Relaxed structures from a DFT study of a free-standing (110) film of 3 cation layers cut from monoclinic (P21/c) Hf0.5Zr0.5O2; Hf and Zr in alternate planes, bare

They can include metastable forms, forms that only their symmetry keeps from distorting, and reference structures, such as a clean host or a free molecule. Many lattices were held, and may come from another functional. Learned potentials proposed many of the starting structures, and made any amorphous part.

A film (3 Hf, 12 O and 3 Zr atoms), relaxed in r2SCAN+rVV10:
18
Lattice="5.2694 0 0 -0.8172 7.2492 0 0 0 18.6" pbc="T T F"
O 3.244 2.188 6.995
O 0.462 1.97 7.117
Zr 4.622 3.715 7.307
O 1.897 6.6 7.306
O 4.522 5.788 7.491
Hf 4.379 0.372 7.564
O 1.123 4.135 8.293
Zr 1.908 2.252 8.661
O 3.856 3.402 9.072
Hf 1.044 6.037 9.057
O 0.577 0.512 9.239
O 3.261 0.635 9.306
O 1.87 2.913 10.584
O 2.392 5.712 10.642
Zr 4.525 0.085 10.795
O -0.38 5.578 10.76
Hf 3.591 3.768 10.935
O 4.317 1.944 11.605

A film (3 Hf, 12 O and 3 Zr atoms), relaxed in r2SCAN+rVV10:
18
Lattice="5.2694 0 0 -0.8172 7.2492 0 0 0 18.8" pbc="T T F"
O 1.239 0.905 7.035
O 1.387 4.639 6.996
Zr 0.835 2.814 7.595
Hf 1.313 6.513 7.804
O 4.317 3.27 8.193
O 3.689 0.29 8.348
O 0.101 6.168 9.359
O 1.638 2.567 9.465
O 2.486 5.373 9.579
Hf 3.473 3.617 9.971
Zr 3.707 7.136 10.127
O 4.254 1.846 10.633
O -0.3 4.178 11.243
Zr 1.184 5.689 11.181
Hf 0.846 2.372 11.291
O 1.004 0.369 11.469
O 2.189 3.777 11.731
O 2.761 6.626 11.804
